Relaxed structures: P4/mmm NbRu(101) on F-43m YNiSb(110)

6 cells of NbRu(101) on 3 of YNiSb(110), with [12-1] along [1-1-2]; the film is strained by +3.9% and −2.1% in the plane and −0.9% along its normal. The learned potential PET-MAD placed the film on the substrate, for up to three pairs of terminations. DFT then relaxed up to 6 Å on each side of the interface, with the rest of the substrate held and the rest of the film rigid, and the same atoms of each slab alone.

The interface (36 Nb, 30 Ni, 36 Ru, 30 Sb and 30 Y atoms), relaxed in r2SCAN+rVV10:
162
Lattice="4.4633 6.312 0 -8.9265 6.312 0 0 0 48" pbc="T T F"
Sb -6.695 6.377 7.104
Sb -2.231 6.377 7.104
Sb 2.232 6.377 7.104
Y -2.234 3.201 7.164
Y 2.229 3.201 7.164
Y -2.234 9.513 7.164
Ni -0.003 1.512 7.355
Ni -4.467 7.824 7.355
Ni -0.003 7.824 7.355
Sb -4.465 3.168 9.39
Sb -0.002 3.168 9.39
Ni -2.232 4.711 9.407
Ni 2.231 4.711 9.407
Y -4.463 6.306 9.413
Y 0.001 6.306 9.413
Sb -4.465 9.48 9.39
Ni -2.232 11.023 9.407
Y -4.463 12.618 9.413
Ni 0 1.578 11.639
Y -2.232 3.156 11.639
Y 2.232 3.156 11.639
Sb -6.695 6.312 11.639
Sb -2.232 6.312 11.639
Sb 2.232 6.312 11.639
Ni -4.463 7.89 11.639
Ni 0 7.89 11.639
Y -2.232 9.468 11.639
Y 0 0 13.871
Sb -4.463 3.156 13.871
Sb 0 3.156 13.871
Ni -6.695 4.734 13.871
Ni -2.232 4.734 13.871
Ni 2.232 4.734 13.871
Y -4.463 6.312 13.871
Y 0 6.312 13.871
Sb -4.463 9.468 13.871
Ni 0 1.578 16.103
Y -2.232 3.156 16.103
Y 2.232 3.156 16.103
Sb -6.695 6.312 16.103
Sb -2.232 6.312 16.103
Sb 2.232 6.312 16.103
Ni -4.463 7.89 16.103
Ni 0 7.89 16.103
Y -2.232 9.468 16.103
Y 0 0 18.334
Sb -4.463 3.156 18.334
Sb 0 3.156 18.334
Ni -6.695 4.734 18.334
Ni -2.232 4.734 18.334
Ni 2.232 4.734 18.334
Y -4.463 6.312 18.334
Y 0 6.312 18.334
Sb -4.463 9.468 18.334
Ni 0 1.578 20.566
Y -2.232 3.156 20.566
Y 2.232 3.156 20.566
Sb -6.695 6.312 20.566
Sb -2.232 6.312 20.566
Sb 2.232 6.312 20.566
Ni -4.463 7.89 20.566
Ni 0 7.89 20.566
Y -2.232 9.468 20.566
Sb -0.017 3.148 22.784
Ni -2.237 4.719 22.822
Ni 2.228 4.736 22.773
Y -4.456 6.288 22.807
Y -0.008 6.301 22.813
Y 4.45 6.3 22.762
Sb -4.455 9.449 22.786
Sb -0.019 9.451 22.811
Ni -2.238 11.022 22.811
Ni -0.003 1.593 24.955
Y 2.236 3.166 24.969
Sb -6.766 6.293 24.974
Sb 2.267 6.311 25.015
Ni -4.486 7.846 24.999
Ni -0.014 7.859 25.018
Y -2.274 3.154 25.053
Sb -2.222 6.29 25.119
Y -2.258 9.433 25.075
Sb 0.017 3.278 27.058
Y -4.625 6.176 27.17
Y 0.005 0.132 27.309
Ni 2.344 4.694 27.348
Y 0.141 6.347 27.341
Sb -4.607 9.338 27.26
Sb -0.029 9.42 27.346
Ni -2.161 4.718 27.521
Ni -2.373 10.73 27.53
Nb -1.215 2.564 29.484
Nb 1.787 3.604 29.467
Ru -2.095 9.033 29.454
Nb -2.731 6.631 29.581
Ru 2.406 6.333 29.731
Ru -4.969 8 29.656
Nb -4.252 10.887 29.675
Ru -3.458 4.205 29.786
Nb -5.932 5.389 29.829
Ru -0.513 5.133 29.886
Ru -7.976 7.285 29.917
Nb 0.202 7.989 29.97
Nb -3.529 9 31.644
Nb -0.527 0.436 31.861
Ru -2.51 2.101 31.941
Ru 0.288 3.103 31.918
Nb -2.006 4.628 31.866
Nb 0.942 5.845 31.907
Ru -4.322 6.213 31.921
Ru -1.559 7.191 31.887
Nb -6.425 7.838 31.881
Ru -5.809 10.5 31.907
Nb -0.578 9.777 31.964
Ru -7.244 5.305 32.082
Nb 0.127 8.027 33.999
Nb -1.163 2.545 34.139
Nb 1.713 3.644 34.119
Ru -3.232 4.164 34.11
Ru -0.459 5.259 34.129
Nb -5.673 5.399 34.148
Nb -2.825 6.735 34.103
Ru -5.084 8.199 34.118
Ru -2.328 9.23 34.066
Nb -4.329 10.929 34.128
Ru 2.432 6.314 34.155
Ru -7.932 7.268 34.159
Nb -0.528 0.437 36.339
Ru -2.759 2.015 36.339
Ru 0.216 3.067 36.339
Nb -4.991 3.593 36.339
Nb -2.015 4.645 36.339
Ru -7.223 5.171 36.339
Nb 0.96 5.697 36.339
Ru -4.247 6.223 36.339
Ru -1.272 7.275 36.339
Nb -6.479 7.801 36.339
Nb -3.503 8.853 36.339
Ru -5.735 10.431 36.339
Nb -1.278 2.573 38.573
Nb 1.698 3.625 38.573
Ru -3.512 4.15 38.62
Ru -0.537 5.202 38.62
Nb -5.741 5.729 38.573
Ru 2.439 6.254 38.62
Nb -2.765 6.781 38.573
Ru -7.975 7.306 38.62
Nb 0.21 7.833 38.573
Ru -5 8.358 38.62
Ru -2.024 9.41 38.62
Nb -4.253 10.989 38.573
Ru -2.764 2.053 40.629
Ru 0.211 3.105 40.629
Ru -7.227 5.209 40.629
Ru -4.252 6.261 40.629
Ru -1.276 7.313 40.629
Ru -5.74 10.469 40.629
Nb -0.534 0.468 40.841
Nb -4.998 3.624 40.841
Nb -2.022 4.676 40.841
Nb 0.953 5.728 40.841
Nb -6.485 7.832 40.841
Nb -3.51 8.884 40.841

The strained slab of P4/mmm NbRu(101) alone (36 Nb and 36 Ru atoms), relaxed in r2SCAN+rVV10:
72
Lattice="4.4633 6.312 0 -8.9265 6.312 0 0 0 25.6" pbc="T T F"
Nb -1.192 1.948 7.105
Nb 1.784 3 7.105
Nb -5.655 5.104 7.105
Nb -2.679 6.156 7.105
Nb 0.296 7.208 7.105
Nb -4.167 10.364 7.105
Ru -3.423 3.545 7.382
Ru -0.448 4.597 7.382
Ru 2.528 5.649 7.382
Ru -7.886 6.701 7.382
Ru -4.911 7.753 7.382
Ru -1.936 8.805 7.382
Ru 0.3 2.462 9.37
Nb -1.927 4.033 9.414
Nb 1.048 5.085 9.414
Ru -4.163 5.617 9.37
Nb 4.024 6.137 9.414
Ru -1.187 6.67 9.37
Nb -6.39 7.189 9.414
Ru 1.788 7.721 9.37
Nb -3.415 8.241 9.414
Nb -0.44 9.293 9.414
Ru -5.651 9.825 9.37
Ru -2.675 10.877 9.37
Ru -3.439 3.557 11.516
Ru -0.463 4.609 11.516
Ru 2.512 5.66 11.516
Ru -7.902 6.712 11.516
Ru -4.927 7.764 11.516
Ru -1.951 8.816 11.516
Nb -1.209 1.975 11.766
Nb 1.767 3.027 11.766
Nb -5.672 5.131 11.766
Nb -2.697 6.183 11.766
Nb 0.279 7.235 11.766
Nb -4.184 10.391 11.766
Ru 0.085 3.034 13.908
Nb -2.146 4.612 13.908
Nb 0.829 5.664 13.908
Ru -4.378 6.19 13.908
Nb 3.805 6.716 13.908
Ru -1.402 7.242 13.908
Nb -6.61 7.768 13.908
Ru 1.573 8.294 13.908
Nb -3.634 8.82 13.908
Nb -0.659 9.872 13.908
Ru -5.866 10.398 13.908
Ru -2.89 11.45 13.908
Nb -1.409 2.54 16.143
Nb 1.567 3.592 16.143
Nb -5.872 5.696 16.143
Nb -2.896 6.748 16.143
Nb 0.079 7.8 16.143
Nb -4.384 10.956 16.143
Ru -3.643 4.117 16.19
Ru -0.668 5.169 16.19
Ru 2.308 6.221 16.19
Ru -8.106 7.273 16.19
Ru -5.131 8.325 16.19
Ru -2.155 9.377 16.19
Ru 0.08 3.072 18.199
Ru -4.383 6.228 18.199
Ru -1.407 7.28 18.199
Ru 1.568 8.332 18.199
Ru -5.87 10.436 18.199
Ru -2.895 11.488 18.199
Nb -2.153 4.643 18.41
Nb 0.822 5.695 18.41
Nb 3.798 6.747 18.41
Nb -6.616 7.799 18.41
Nb -3.641 8.851 18.41
Nb -0.665 9.903 18.41
